Relaxed crystal structures

Zr15Fe16Co16 (Imm2), no spin, relaxed in r2SCAN:
{"group": "Imm2", "cell": {"a": 9.357, "b": 9.783, "c": 13.926}, "sites": [["Zr", "2a", 0, 0, 0.5], ["Zr", "2b", 0, 0.5, -0.0065], ["Zr", "2b", 0, 0.5, 0.5104], ["Zr", "8e", 0.2597, 0.2428, 0.2503], ["Zr", "4d", 0, 0.2158, 0.8972], ["Zr", "4d", 0, 0.2506, 0.3785], ["Zr", "4c", 0.2085, 0, 0.108], ["Zr", "4c", 0.2523, 0, 0.6294], ["Fe", "4c", 0.1298, 0, 0.3138], ["Fe", "4c", 0.3732, 0, 0.3124], ["Fe", "4c", 0.1298, 0, 0.8124], ["Fe", "4c", 0.3765, 0, 0.8164], ["Fe", "8e", 0.1245, 0.2557, 0.0688], ["Fe", "8e", 0.3756, 0.2498, 0.0647], ["Co", "4d", 0, 0.1316, 0.1967], ["Co", "4d", 0, 0.3751, 0.1937], ["Co", "4d", 0, 0.1239, 0.691], ["Co", "4d", 0, 0.3792, 0.6884], ["Co", "8e", 0.2568, 0.1246, 0.9381], ["Co", "8e", 0.2478, 0.3742, 0.9398]]}

ZrFeCo (Imma), no spin, relaxed in r2SCAN:
{"group": "Imma", "cell": {"a": 4.726, "b": 4.891, "c": 6.961}, "sites": [["Zr", "4e", 0, 0.25, 0.6224], ["Fe", "4c", 0.25, 0.25, 0.25], ["Co", "4a", 0, 0, 0]]}

ZrCoGa (Imma), relaxed in r2SCAN:
{"group": "Imma", "cell": {"a": 5.162, "b": 5.021, "c": 7.161}, "sites": [["Zr", "4e", 0, 0.25, 0.6272], ["Ga", "4c", 0.25, 0.25, 0.25], ["Co", "4a", 0, 0, 0]]}
